Relaxed point defects in BaGeGa2S6 (P1)

Each is one defect in a periodic cell, named by the atoms that it adds and removes. Nearby atoms may have rearranged, and its site needn't be the most stable one. Unless it was free, the lattice is the bulk crystal's, which may come from another functional.

Ga in place of one S atom (Ba6Ga13Ge6S35, charge +4, atomic moments summing to 0.7 μB), relaxed in r2SCAN:
60
Lattice="0.226 7.6306 -6.0925 -3.5146 3.5402 11.9475 11.3481 -1.3757 6.2817" pbc="T T T"
S 1.231 7.739 -2.768
S 1.989 4.799 -0.868
Ba 5.397 6.558 0.103
S 2.212 7.832 0.731
S 3.124 1.566 0.775
Ga 2.095 3.587 1.07
Ga 8.237 4.016 1.372
S 6.415 2.84 1.531
S -1.021 9.329 1.503
S -0.059 3.125 1.61
S 3.293 4.972 2.451
S 9.612 5.004 2.744
Ge 2.157 6.886 2.721
Ge 3.127 0.58 2.756
Ga 8.395 6.974 2.847
S 0.018 6.375 3.249
S 6.26 6.534 3.406
Ge -1.01 8.364 3.491
Ga 6.432 1.95 3.616
Ge 0.034 2.117 3.576
S 4.277 1.589 4.372
S 3.176 7.955 4.387
S 10.498 1.647 4.47
S -0.306 9.712 5.103
S 7.253 3.338 5.177
S 0.959 3.388 5.158
Ba 4.248 4.747 5.655
Ba -1.965 4.811 5.783
Ba 10.154 4.863 6.082
Ba 11.209 -1.308 6.203
S 0.954 6.522 6.695
S 6.856 6.373 6.844
S 8.218 0.263 6.895
Ga -0.235 8.443 7.016
Ga 0.935 2.192 7.123
Ga 7.228 2.261 7.214
Ga 6.233 8.51 7.221
S -2.393 7.924 7.489
S 5.028 1.998 7.673
S 4.038 8.298 7.885
S 0.916 9.815 8.434
S 2.074 3.661 8.478
S 8.378 3.584 8.661
Ge 0.915 5.563 8.682
Ga 7.168 5.446 8.867
S -1.2 5.018 9.241
Ge -2.269 6.988 9.49
Ga 5.038 0.923 9.631
Ga 3.998 7.098 9.843
S 5.071 5.063 9.895
S 1.836 6.619 10.396
S 8.269 6.595 10.505
S 9.339 0.35 10.649
S 4.893 8.509 11.337
S 5.834 2.222 11.432
Ba 2.354 3.407 11.8
Ga 5.823 4.619 12.113
S 7.356 2.163 14.576
Ga 6.035 3.936 14.792
S 3.885 3.421 15.121

Ga in place of one S atom (Ba6Ga13Ge6S35, charge -2, atomic moments summing to 0.5 μB), loosely relaxed in r2SCAN:
60
Lattice="0.226 7.6306 -6.0925 -3.5146 3.5402 11.9475 11.3481 -1.3757 6.2817" pbc="T T T"
S 4.345 6.137 -2.958
S 1.262 7.749 -2.593
S 1.806 4.864 -0.864
Ba 5.462 6.463 0.111
Ga 3.533 1.416 0.669
S 2.28 7.897 0.689
Ga 2.148 3.405 0.886
Ga 8.4 3.552 1.212
S -0.043 2.877 1.481
S -1.014 9.358 1.515
S 6.235 3.073 1.665
S 3.303 4.875 2.293
S 9.57 4.904 2.625
Ge 2.117 6.739 2.584
S 0.013 6.114 2.849
Ga 8.358 6.805 2.815
Ge 3.277 0.601 2.944
S 7.241 0.023 3.32
S 6.221 6.315 3.366
Ge 0.005 2.073 3.529
Ge -0.63 8.345 3.625
Ga 5.267 8.343 3.6
Ga 6.361 2.068 3.701
S 3.092 7.826 4.297
S 10.457 1.585 4.555
S 4.296 1.684 4.64
S 0.801 3.467 5.089
S 7.25 3.401 5.313
Ba 4.399 4.961 5.998
Ba 10.165 5.022 6.098
S 0.747 6.735 6.65
S 7.227 6.442 6.834
S 8.152 0.184 6.892
Ga 0.847 2.213 7.015
Ga 6.193 8.43 7.136
Ga -0.244 8.779 7.234
Ga 7.221 2.215 7.271
S -2.419 8.05 7.499
S 4.001 8.014 7.528
S 5.039 1.84 7.755
S 1.986 3.745 8.335
Ge 0.825 5.641 8.582
S 8.406 3.544 8.683
Ga 7.234 5.489 8.889
S -1.285 5.106 9.208
S 5.048 5.011 9.354
Ga 4.051 7.022 9.541
Ge -2.395 7.071 9.47
S 1.89 6.56 10.297
S 8.446 6.553 10.493
S 9.273 0.321 10.558
S 4.784 8.328 11.236
S 5.93 2.017 11.307
S -0.617 2.824 11.762
Ba 3.187 3.69 11.887
Ba 7.702 9.632 11.89
Ba 8.964 3.606 12.005
S 5.98 5.126 12.803
S 7.127 2.162 14.628
Ga 5.864 4.038 14.776

Ga in place of one S atom (Ba6Ga13Ge6S35, charge -4, atomic moments summing to 0.7 μB), loosely relaxed in r2SCAN:
60
Lattice="0.226 7.6306 -6.0925 -3.5146 3.5402 11.9475 11.3481 -1.3757 6.2817" pbc="T T T"
S 4.233 6.12 -2.931
S 1.212 7.744 -2.55
S 1.707 4.796 -0.759
Ba 5.428 6.386 0.061
S 2.28 7.814 0.66
Ga 2.19 3.213 0.921
Ga 8.452 3.6 1.204
S -0.074 2.889 1.536
S -0.921 9.42 1.559
S 6.297 3.14 1.656
S 3.316 4.83 2.317
S 9.601 4.952 2.629
Ge 2.136 6.683 2.58
Ge 3.242 0.628 2.824
Ga 8.349 6.816 2.842
S 0.023 6.122 2.863
S 6.212 6.307 3.365
Ge -0.034 2.055 3.559
Ga 5.256 8.338 3.578
Ga 6.347 2.075 3.667
Ge -0.546 8.395 3.705
S 3.098 7.82 4.277
S 10.269 1.623 4.588
S 4.294 1.689 4.583
S 0.802 3.445 5.112
S 7.246 3.397 5.299
S -0.736 10.407 5.79
Ba -2.276 5.093 5.867
Ba 4.404 4.907 5.983
Ba 10.258 5.097 6.13
S 0.594 6.821 6.514
S 7.282 6.455 6.829
S 8.115 0.168 6.902
Ga 0.965 2.202 7.053
Ga 6.198 8.432 7.085
Ga 7.232 2.221 7.261
Ga -0.384 8.748 7.28
S 4.016 7.996 7.476
S -2.541 8.002 7.626
S 5.054 1.811 7.718
S 2.222 3.636 8.295
Ge 0.824 5.566 8.54
S 8.433 3.537 8.67
Ga 7.324 5.51 8.892
S 5.134 5.056 9.321
S -1.436 5.085 9.393
Ga 4.091 7.056 9.513
Ge -2.511 7.011 9.584
S 1.992 6.606 10.269
S 8.499 6.571 10.511
S 9.224 0.348 10.597
S 4.86 8.356 11.208
S 5.961 2.012 11.257
Ba 3.263 3.806 11.742
Ba 7.664 9.793 11.85
Ga 0.272 4.878 12.457
S 5.989 5.145 12.791
S 7.097 2.178 14.585
Ga 5.819 4.05 14.762
S 3.674 3.558 15.192

Ga in place of one Ba atom (Ba5Ga13Ge6S36, charge +1), loosely relaxed in r2SCAN:
60
Lattice="0.226 7.6306 -6.0925 -3.5146 3.5402 11.9475 11.3481 -1.3757 6.2817" pbc="T T T"
S 1.306 7.727 -2.725
S 2.173 4.763 -0.81
Ba 5.171 6.356 0.189
S 2.134 7.797 0.734
S 3.338 1.606 0.86
Ga 2.162 3.518 1.115
Ga 8.539 3.535 1.39
S -1.073 9.407 1.517
S 0.007 3.163 1.602
S 6.354 3.019 1.685
S 3.263 4.96 2.566
S 9.76 4.862 2.665
Ge 3.19 0.585 2.792
Ga 8.528 6.701 2.782
Ge 2.165 6.893 2.764
S 0.007 6.435 3.231
S 6.371 6.342 3.311
S 7.447 0.186 3.353
Ge 0.07 2.082 3.511
Ge -0.986 8.462 3.529
Ga 6.295 2.174 3.75
Ga 5.476 8.372 3.687
S 3.263 7.939 4.383
S 4.219 1.599 4.507
S 10.614 1.84 4.539
Ga 8.697 -1.016 4.867
S 0.858 3.4 5.139
S -0.018 9.707 5.07
S 7.195 3.493 5.313
Ba -2.157 5.011 5.612
Ba 4.296 5.055 6.03
Ba 10.24 4.914 6.061
S 0.931 6.458 6.683
S 8.378 0.192 6.833
S 7.227 6.53 6.89
Ga -0.079 8.507 7.006
Ga 0.872 2.188 7.073
Ga 7.222 2.242 7.185
Ga 6.155 8.465 7.298
S -2.219 8.043 7.556
S 3.961 8.076 7.609
S 5.117 1.737 7.755
S 2.032 3.569 8.456
S 1.074 9.868 8.454
S 8.428 3.522 8.621
Ge 0.825 5.436 8.642
Ga 7.209 5.438 8.855
S -1.291 4.963 9.21
S 5.037 4.964 9.367
Ga 3.932 6.895 9.491
Ge -2.155 7.024 9.504
S 1.833 6.472 10.318
S 9.351 0.297 10.519
S 8.333 6.55 10.539
S 4.461 8.234 11.319
S 6.018 2.074 11.478
Ba 3.018 3.611 11.872
S 6.066 5.151 12.695
Ga 6.117 4.338 14.735
S 6.864 2.166 15.196

Ga in place of one Ba atom (Ba5Ga13Ge6S36, charge +2, atomic moments summing to 0.7 μB), loosely relaxed in r2SCAN:
60
Lattice="0.226 7.6306 -6.0925 -3.5146 3.5402 11.9475 11.3481 -1.3757 6.2817" pbc="T T T"
S 1.308 7.735 -2.815
S 2.155 4.784 -0.817
Ba 5.081 6.34 0.095
S 2.106 7.817 0.73
S 3.49 1.683 0.906
Ga 2.2 3.564 1.12
Ga 8.5 3.508 1.31
S -1.1 9.431 1.531
S 0.057 3.2 1.604
S 6.273 3.129 1.767
S 3.298 4.997 2.565
S 9.713 4.787 2.659
Ga 8.542 6.687 2.738
Ge 3.213 0.577 2.815
Ge 2.158 6.91 2.757
S 0.005 6.465 3.25
S 6.398 6.284 3.282
S 7.417 0.189 3.369
Ge 0.086 2.098 3.508
Ge -1.009 8.484 3.543
Ga 5.5 8.323 3.659
Ga 6.285 2.161 3.803
S 3.287 7.928 4.373
S 4.192 1.612 4.535
S 10.587 1.88 4.509
Ga 8.691 -0.998 4.898
S 0.86 3.408 5.14
S -0.013 9.717 5.087
S 7.205 3.488 5.337
Ba -2.162 4.995 5.61
Ba 10.249 4.928 6.135
Ba 4.277 5.026 6.067
S 0.916 6.457 6.698
S 8.579 0.241 6.851
S 7.227 6.516 6.891
Ga -0.089 8.502 7.016
Ga 0.842 2.204 7.08
Ga 7.262 2.21 7.193
Ga 6.159 8.458 7.295
S -2.238 8.052 7.552
S 3.961 8.077 7.6
S 5.153 1.69 7.73
S 2.017 3.576 8.459
S 1.079 9.861 8.461
S 8.441 3.508 8.641
Ge 0.811 5.445 8.663
Ga 7.213 5.42 8.858
S -1.302 4.973 9.256
S 5.035 4.962 9.37
Ga 3.923 6.894 9.479
Ge -2.171 7.034 9.499
S 1.835 6.476 10.333
S 9.374 0.255 10.493
S 8.314 6.55 10.549
S 4.409 8.253 11.315
S 6.055 2.029 11.447
Ba 3.059 3.491 11.788
S 5.983 5.107 12.663
Ga 6.089 4.338 14.729
S 6.841 2.176 15.204

Ga in place of one Ge atom (Ba6Ga13Ge5S36, charge -3), relaxed in r2SCAN:
60
Lattice="0.226 7.6306 -6.0925 -3.5146 3.5402 11.9475 11.3481 -1.3757 6.2817" pbc="T T T"
S 1.244 7.766 -2.898
S 1.924 4.787 -0.938
Ba 5.709 6.288 -0.044
S 2.143 7.785 0.593
S 3.22 1.584 0.709
Ga 2.074 3.561 0.987
Ga 8.561 3.606 1.225
S -0.048 3.151 1.537
S -0.905 9.485 1.61
S 6.37 3.186 1.654
S 3.299 4.927 2.354
Ge 2.166 6.829 2.583
Ge 3.129 0.603 2.716
S 9.646 4.964 2.692
Ga 8.408 6.859 2.876
S 0.025 6.37 3.152
S 7.17 0.066 3.34
S 6.257 6.331 3.309
Ge -0.917 8.388 3.528
Ga 5.298 8.352 3.521
Ga 6.336 2.142 3.643
Ga -0.001 2.161 3.571
S 4.156 1.71 4.338
S 3.143 7.842 4.276
S 10.179 1.861 4.548
S 0.868 3.463 5.19
S -0.094 9.588 5.19
S 7.086 3.453 5.317
Ba 10.112 4.948 6.026
Ba 4.164 4.979 6.138
Ba 11.236 -1.203 6.154
S 7.209 6.49 6.803
S 8.273 0.203 6.921
S 0.715 6.289 6.996
Ga 1.074 2.252 7.098
Ga 6.07 8.456 7.053
Ga 7.241 2.201 7.218
Ga -0.175 8.33 7.165
S 3.933 7.985 7.531
S -2.417 8.073 7.516
S 5.075 1.702 7.591
S 2.399 3.484 8.397
S 0.967 9.852 8.447
S 8.411 3.552 8.63
Ga 7.223 5.466 8.808
Ge 0.8 5.223 9.169
S -1.914 5.003 9.302
S 5.093 5.054 9.379
Ge -2.588 7.032 9.488
Ga 4.175 7.119 9.604
S 2.126 6.807 10.438
S 8.377 6.556 10.503
S 9.282 0.306 10.654
S 5.836 2.074 11.245
S 5.151 8.379 11.25
Ba 3.051 3.862 11.866
Ba 9.036 3.503 12.328
S 5.987 5.101 12.82
S 6.962 2.116 14.62
Ga 5.808 4.061 14.817

Ge in place of one S atom (Ba6Ga12Ge7S35, charge -2), relaxed in r2SCAN:
60
Lattice="0.226 7.6306 -6.0925 -3.5146 3.5402 11.9475 11.3481 -1.3757 6.2817" pbc="T T T"
S 4.311 6.151 -2.958
S 1.271 7.743 -2.62
S 1.853 4.748 -0.803
Ba 5.433 6.436 0.114
Ge 3.726 1.333 0.667
S 2.256 7.862 0.682
Ga 2.164 3.259 0.957
Ga 8.427 3.582 1.207
S -0.055 2.879 1.505
S -0.995 9.356 1.541
S 6.267 3.134 1.668
S 3.297 4.833 2.321
S 9.584 4.924 2.633
Ge 2.115 6.705 2.585
Ga 8.348 6.805 2.833
Ge 3.249 0.606 2.922
S 0.005 6.122 2.891
S 7.229 0.034 3.284
S 6.209 6.318 3.37
Ge -0.011 2.058 3.544
Ga 5.257 8.348 3.588
Ga 6.366 2.079 3.678
Ge -0.629 8.361 3.658
S 3.085 7.821 4.281
S 10.439 1.562 4.572
S 4.281 1.703 4.589
S 0.803 3.442 5.098
S 7.247 3.394 5.31
S -0.617 10.476 5.754
Ba 4.409 4.98 5.963
Ba 10.2 4.991 6.131
S 0.699 6.77 6.632
S 7.258 6.451 6.819
S 8.122 0.188 6.91
Ga 0.865 2.207 7.035
Ga 6.221 8.443 7.104
Ga 7.193 2.223 7.274
Ga -0.324 8.784 7.27
S 4.027 8.034 7.488
S -2.467 8.015 7.562
S 5.009 1.839 7.736
S 2.015 3.769 8.317
Ge 0.837 5.659 8.555
S 8.399 3.543 8.676
Ga 7.261 5.509 8.879
S -1.251 5.073 9.204
S 5.069 5.043 9.327
Ge -2.392 7.013 9.512
Ga 4.077 7.058 9.501
S 1.915 6.622 10.235
S 8.445 6.561 10.507
S 9.271 0.301 10.588
S 4.779 8.346 11.223
S 5.961 2.02 11.272
Ba 3.262 3.758 11.82
Ba 7.622 9.688 11.879
Ba 8.983 3.625 12.016
S 5.993 5.15 12.798
S 7.136 2.179 14.607
Ga 5.859 4.045 14.763

Ge in place of one S atom (Ba6Ga12Ge7S35, charge -1, atomic moments summing to 0.6 μB), loosely relaxed in r2SCAN:
60
Lattice="0.226 7.6306 -6.0925 -3.5146 3.5402 11.9475 11.3481 -1.3757 6.2817" pbc="T T T"
S 1.264 7.739 -2.759
S 1.878 4.835 -0.82
Ba 5.461 6.435 0.06
Ge 3.747 1.477 0.593
S 2.135 7.87 0.673
Ga 2.193 3.393 0.981
Ga 8.361 3.55 1.197
S -0.025 3.01 1.539
S -1.051 9.461 1.577
S 6.167 3.093 1.663
S 3.242 4.95 2.409
S 9.539 4.869 2.643
Ge 2.107 6.841 2.645
Ge 3.256 0.582 2.807
Ga 8.357 6.788 2.839
S -0.023 6.347 3.119
S 7.236 0.035 3.341
S 6.209 6.322 3.354
Ge 0.009 2.069 3.533
Ga 5.301 8.369 3.569
Ge -0.896 8.476 3.615
Ga 6.314 2.062 3.691
S 3.113 7.945 4.299
S 4.218 1.634 4.553
S 10.477 1.598 4.582
S 0.791 3.441 5.115
S 7.212 3.392 5.299
S -0.327 10.1 5.402
Ba 4.389 4.999 5.962
Ba 10.175 4.903 6.113
S 0.784 6.586 6.654
S 7.271 6.457 6.819
S 8.173 0.187 6.924
Ga 0.856 2.243 7.066
Ga 6.239 8.455 7.116
Ga -0.213 8.613 7.167
Ga 7.208 2.212 7.255
S -2.397 7.986 7.523
S 4.047 8.042 7.494
S 5.022 1.824 7.702
S 2.018 3.694 8.416
Ge 0.863 5.595 8.631
S 8.405 3.543 8.671
Ga 7.216 5.471 8.844
S 0.838 9.677 8.843
S 5.049 5.027 9.325
S -1.24 5.088 9.299
Ge -2.354 7.049 9.519
Ga 4.093 7.061 9.511
S 1.937 6.631 10.258
S 8.327 6.593 10.533
S 9.309 0.264 10.6
S 4.796 8.343 11.238
S 6.003 2.025 11.272
Ba 3.228 3.62 11.878
Ba 8.933 3.559 12.037
Ba 7.68 9.7 11.975
S 5.94 5.127 12.814
S 7.135 2.188 14.642
Ga 5.86 4.058 14.802

Ge in place of one S atom (Ba6Ga12Ge7S35, charge -3, atomic moments summing to 0.7 μB), relaxed in r2SCAN:
60
Lattice="0.226 7.6306 -6.0925 -3.5146 3.5402 11.9475 11.3481 -1.3757 6.2817" pbc="T T T"
S 4.27 6.135 -2.934
S 1.261 7.752 -2.604
S 1.765 4.762 -0.78
Ba 5.47 6.388 0.095
S 2.298 7.783 0.649
Ge 3.713 1.331 0.667
Ga 2.154 3.259 0.94
Ga 8.453 3.599 1.197
S -0.059 2.883 1.521
S -0.906 9.375 1.533
S 6.289 3.157 1.662
S 3.315 4.792 2.319
S 9.604 4.949 2.62
Ge 2.141 6.668 2.571
Ga 8.359 6.816 2.832
Ge 3.242 0.598 2.927
S 0.024 6.121 2.875
S 7.178 0.034 3.252
S 6.225 6.313 3.366
Ge -0.01 2.072 3.565
Ga 5.26 8.337 3.58
Ga 6.358 2.096 3.671
Ge -0.565 8.367 3.667
S 3.101 7.785 4.268
S 4.28 1.707 4.587
S 10.281 1.653 4.573
S 0.834 3.437 5.118
S 7.228 3.411 5.311
S -0.641 10.493 5.777
Ba 4.399 4.946 6.016
Ba 10.207 5.036 6.135
S 0.601 6.838 6.53
S 7.265 6.473 6.831
S 8.143 0.183 6.902
Ga 0.987 2.172 7.054
Ga 6.171 8.444 7.094
Ga 7.233 2.225 7.27
Ga -0.36 8.767 7.274
S 3.989 8.008 7.487
S -2.525 8.057 7.608
S 5.061 1.8 7.715
S 2.244 3.593 8.304
Ge 0.82 5.522 8.506
S 8.424 3.551 8.678
Ga 7.297 5.522 8.888
S -1.447 5.084 9.325
S 5.111 5.053 9.33
Ge -2.501 7.011 9.547
Ga 4.054 7.044 9.512
S 1.936 6.586 10.238
S 8.492 6.578 10.502
S 9.262 0.325 10.593
S 4.833 8.348 11.202
S 5.933 2.025 11.265
Ba 3.238 3.808 11.741
Ba 7.654 9.77 11.813
Ba 9.051 3.724 12.149
S 5.983 5.147 12.788
S 7.082 2.186 14.591
Ga 5.81 4.06 14.763

Ge in place of one Ba atom (Ba5Ga12Ge7S36, charge +2), loosely relaxed in r2SCAN:
60
Lattice="0.226 7.6306 -6.0925 -3.5146 3.5402 11.9475 11.3481 -1.3757 6.2817" pbc="T T T"
S 1.193 7.725 -2.731
S 2.055 4.742 -0.813
Ba 5.327 6.015 -0.163
S 2.342 7.904 0.676
S 3.174 1.517 0.84
Ga 2.065 3.481 1.111
Ga 8.442 3.636 1.214
S -0.104 3.011 1.544
S 6.297 2.992 1.549
S -1.01 9.326 1.467
S 3.248 4.946 2.44
S 9.496 5.101 2.547
Ge 2.196 6.928 2.647
Ga 8.229 6.987 2.685
Ge 3.132 0.55 2.825
S 0.078 6.392 3.158
S 6.045 6.686 3.221
Ge -0.058 2.09 3.542
Ge -0.951 8.369 3.478
Ga 6.318 2.039 3.612
S 3.02 8.082 4.335
S 4.231 1.588 4.471
S 10.529 1.662 4.633
S 0.792 3.411 5.107
S 7.091 3.497 5.144
S -0.23 9.715 5.081
Ba 4.175 5.106 5.664
Ba 10.164 4.974 5.885
S 7.806 0.29 6.715
S 0.797 6.448 6.665
S 7.183 6.416 6.766
Ga -0.198 8.468 7
Ga 0.929 2.209 7.057
Ga 7.281 2.427 7.134
Ga 6.143 8.363 7.313
S -2.389 8.009 7.542
S 3.98 7.744 7.58
S 5.106 2.859 8.24
S 2.003 3.623 8.456
S 8.658 3.555 8.488
S 0.887 9.773 8.528
Ga 7.403 5.39 8.724
Ge 0.819 5.468 8.654
S -1.315 5.001 9.237
S 5.33 4.556 9.488
Ge -2.287 7.01 9.512
Ga 3.948 6.801 9.558
Ga 4.938 1.037 9.891
S 1.861 6.446 10.347
S 9.197 0.358 10.508
S 8.35 6.482 10.487
S 4.961 8.106 11.093
S 5.81 2.15 11.626
Ba 8.023 9.722 11.996
Ba 8.992 3.433 12.13
Ge 3.78 4.097 12.627
S 5.99 5.141 12.903
S 7.157 2.084 14.777
Ga 6.013 4.01 14.917
S 3.79 3.549 15.093

Ge in place of one Ba atom (Ba5Ga12Ge7S36, charge +1, atomic moments summing to 0.7 μB), loosely relaxed in r2SCAN:
60
Lattice="0.226 7.6306 -6.0925 -3.5146 3.5402 11.9475 11.3481 -1.3757 6.2817" pbc="T T T"
S 1.21 7.724 -2.736
S 2.04 4.76 -0.791
Ba 5.357 6.075 -0.103
S 2.286 7.874 0.695
S 3.169 1.533 0.821
Ga 2.06 3.489 1.125
Ga 8.462 3.669 1.195
S 6.325 3.013 1.529
S -1.023 9.347 1.486
S -0.117 3.037 1.574
S 3.229 4.927 2.485
S 9.55 5.031 2.61
Ge 2.164 6.896 2.675
Ga 8.276 6.913 2.714
Ge 3.144 0.561 2.804
S 0.022 6.381 3.163
S 6.111 6.557 3.259
Ge -0.994 8.369 3.484
Ga 6.356 2.049 3.585
Ge -0.047 2.079 3.561
Ga 5.191 8.584 3.676
S 3.058 8.008 4.345
S 4.26 1.582 4.444
S 10.552 1.652 4.628
S 0.793 3.402 5.13
S -0.243 9.713 5.074
S 7.139 3.435 5.179
Ba 4.238 5.11 5.815
Ba 10.086 4.933 5.993
S 7.959 0.22 6.746
S 0.808 6.454 6.657
S 7.167 6.43 6.808
Ga -0.177 8.478 7
Ga 0.925 2.211 7.091
Ga 7.195 2.301 7.163
Ga 6.145 8.421 7.231
S -2.361 8.004 7.55
S 3.985 7.891 7.583
S 5.021 2.345 7.928
S 2.033 3.64 8.458
S 0.895 9.783 8.531
S 8.467 3.538 8.577
Ge 0.863 5.506 8.665
Ga 7.209 5.398 8.8
S -1.27 5.019 9.246
Ge -2.26 7.014 9.523
S 5.121 4.861 9.562
Ga 4.036 6.896 9.561
S 1.879 6.576 10.302
S 9.219 0.321 10.537
S 8.313 6.503 10.502
S 4.921 8.282 11.148
S 5.828 2.152 11.492
Ba 7.942 9.734 11.981
Ba 8.986 3.452 12.062
Ge 3.888 4.089 12.502
S 6.039 5.175 12.875
S 7.184 2.127 14.698
Ga 6.029 4.041 14.887
S 3.82 3.565 15.042

Ge in place of one Ga atom (Ba6Ga11Ge7S36, charge -1), relaxed in r2SCAN:
60
Lattice="0.226 7.6306 -6.0925 -3.5146 3.5402 11.9475 11.3481 -1.3757 6.2817" pbc="T T T"
S 1.278 7.708 -2.743
S 2.064 4.614 -0.603
Ba 5.47 6.4 0.103
S 3.206 1.228 0.647
S 2.091 7.924 0.629
Ga 8.425 3.608 1.196
S -0.266 2.816 1.484
Ge 2.148 3.344 1.468
S -1.098 9.394 1.532
S 6.241 3.208 1.623
S 3.51 5.407 2.543
S 9.608 4.931 2.623
Ge 3.197 0.505 2.719
Ge 2.221 7.118 2.696
Ga 8.396 6.843 2.817
S 0.095 6.409 3.179
S 7.252 0.105 3.357
S 6.28 6.446 3.42
Ge -0.058 2.042 3.528
Ge -1.021 8.33 3.484
Ga 6.319 2.137 3.606
Ga 5.333 8.489 3.585
S 4.154 1.691 4.332
S 3.13 8.278 4.354
S 10.534 1.636 4.6
S 0.75 3.46 5.062
S -0.263 9.65 5.098
S 7.152 3.435 5.266
Ba 4.343 5.155 5.88
Ba 10.166 4.823 6.067
S 0.871 6.455 6.65
S 7.235 6.482 6.844
S 8.125 0.163 6.861
Ga 0.822 2.272 7.022
Ga -0.159 8.445 7.054
Ga 7.185 2.198 7.186
Ga 6.207 8.486 7.156
S 5.006 1.822 7.649
S -2.311 7.992 7.641
S 4.024 8.053 7.553
S 2.007 3.622 8.422
S 8.383 3.521 8.625
S 0.972 9.722 8.557
Ge 0.882 5.517 8.658
Ga 7.136 5.403 8.817
S -1.244 5.002 9.225
S 4.987 4.972 9.324
Ga 4.085 7.02 9.549
Ge -2.24 6.99 9.63
S 1.911 6.565 10.302
S 8.29 6.481 10.532
S 9.297 0.209 10.66
S 4.867 8.345 11.2
S 5.971 2.121 11.347
Ba 3.067 3.744 12
Ba 7.822 9.74 11.979
Ba 8.875 3.501 12.074
S 5.964 5.162 12.824
S 7.125 2.213 14.683
Ga 5.882 4.11 14.814

Ge in place of one Ga atom (Ba12Ga23Ge13S72, charge +1), relaxed in r2SCAN:
120
Lattice="13.8418 1.3512 -5.745 1.4729 8.994 -12.1059 9.3064 11.1585 6.1233" pbc="T T T"
S 13.359 8.994 -15.399
Ga 12.119 10.881 -15.228
S 9.981 10.415 -14.684
S 16.329 10.465 -14.557
Ge 15.298 12.449 -14.27
S 13.26 11.987 -13.523
S 10.88 7.55 -12.728
S 16.112 13.77 -12.683
Ba 13.902 8.916 -12.019
Ba 7.979 9.032 -12.048
Ba 19.625 15.404 -11.81
S 4.653 10.575 -11.343
S 10.881 10.6 -11.217
S 16.172 16.805 -11.169
S 17.196 10.54 -11.088
Ge 9.883 12.562 -10.904
Ga 10.929 6.307 -10.812
Ga 16.165 12.542 -10.747
Ga 21.486 18.814 -10.701
S 7.752 12.164 -10.449
S 19.304 18.405 -10.278
S 15.023 5.825 -10.152
S 13.997 12.077 -10.235
S 5.742 7.689 -9.546
S 11.051 13.873 -9.52
S 12.117 7.678 -9.416
Ge 4.623 9.609 -9.354
S 17.314 13.943 -9.356
Ga 9.818 15.821 -9.321
Ga 10.858 9.533 -9.182
Ge 16.188 15.857 -9.167
Ge 17.206 9.601 -9.083
S 7.696 15.346 -8.787
S 8.715 9.072 -8.714
S 14.05 15.359 -8.614
S 15.073 9.101 -8.533
S 20.297 15.351 -8.482
Ga 8.823 4.859 -8.376
Ga 7.811 11.102 -8.414
Ge 14.056 11.091 -8.255
Ge 13.031 17.346 -8.338
Ga 19.38 17.396 -8.271
Ge 15.069 4.832 -8.173
S 5.637 10.684 -7.71
S 6.655 4.407 -7.618
S 10.998 16.834 -7.601
S 12.004 10.656 -7.515
S 17.204 16.927 -7.523
S 13.027 4.378 -7.435
S 18.229 10.671 -7.444
S 3.293 6.154 -6.851
S 8.634 12.431 -6.798
S 9.631 6.162 -6.708
S 14.864 12.412 -6.665
S 13.822 18.672 -6.741
S 15.89 6.146 -6.583
Ba 12.577 7.581 -5.968
Ba 6.798 7.768 -5.981
Ba 11.59 13.849 -5.963
Ba 18.387 14.043 -5.809
S 8.678 15.466 -5.279
S 9.699 9.203 -5.196
S 10.711 2.932 -5.115
S 15.962 9.179 -5.068
S 14.936 15.444 -5.144
S 21.275 15.473 -5.006
Ga 3.349 4.924 -4.915
Ga 8.668 11.2 -4.863
Ga 9.686 4.929 -4.784
Ga 13.896 17.441 -4.807
Ga 15.941 4.914 -4.653
Ga 14.931 11.184 -4.73
S 6.488 10.777 -4.452
S 7.506 4.515 -4.343
S 11.731 16.987 -4.293
S 18.059 17.046 -4.256
S 12.762 10.73 -4.222
S 19.081 10.778 -4.186
S 13.777 4.44 -4.147
S 4.491 6.333 -3.526
S 9.834 12.544 -3.437
Ge 4.375 1.973 -3.256
S 10.855 6.267 -3.35
S 17.08 6.312 -3.254
S 16.07 12.587 -3.337
Ga 8.594 14.438 -3.278
Ga 9.625 8.166 -3.199
Ge 15.964 8.235 -3.065
Ge 14.945 14.503 -3.139
Ga 21.195 14.424 -3.014
S 7.485 7.713 -2.663
S 12.806 14.005 -2.596
S 13.822 7.748 -2.528
S 19.055 13.978 -2.483
Ga 7.546 3.432 -2.383
Ga 6.564 9.762 -2.447
Ge 11.783 15.993 -2.315
Ge 12.806 9.741 -2.241
Ga 19.148 9.752 -2.184
S 5.397 3.026 -1.602
S 9.741 15.542 -1.574
S 10.766 9.281 -1.5
S 16.985 9.293 -1.421
S 7.373 11.072 -0.792
S 8.383 4.76 -0.686
S 13.622 11.054 -0.649
S 19.971 11.046 -0.524
Ba 11.42 6.283 0.008
Ba 5.49 6.503 -0.017
Ba 10.306 12.5 -0.041
Ba 22.884 12.482 0.212
Ba 17.139 12.665 0.188
S 8.453 7.841 0.791
S 13.695 14.085 0.872
Ga 7.419 9.845 1.131
Ga 13.673 9.817 1.28
S 11.505 9.353 1.794
S 8.593 11.179 2.562
S 14.809 11.216 2.681
S 11.547 12.645 3.417
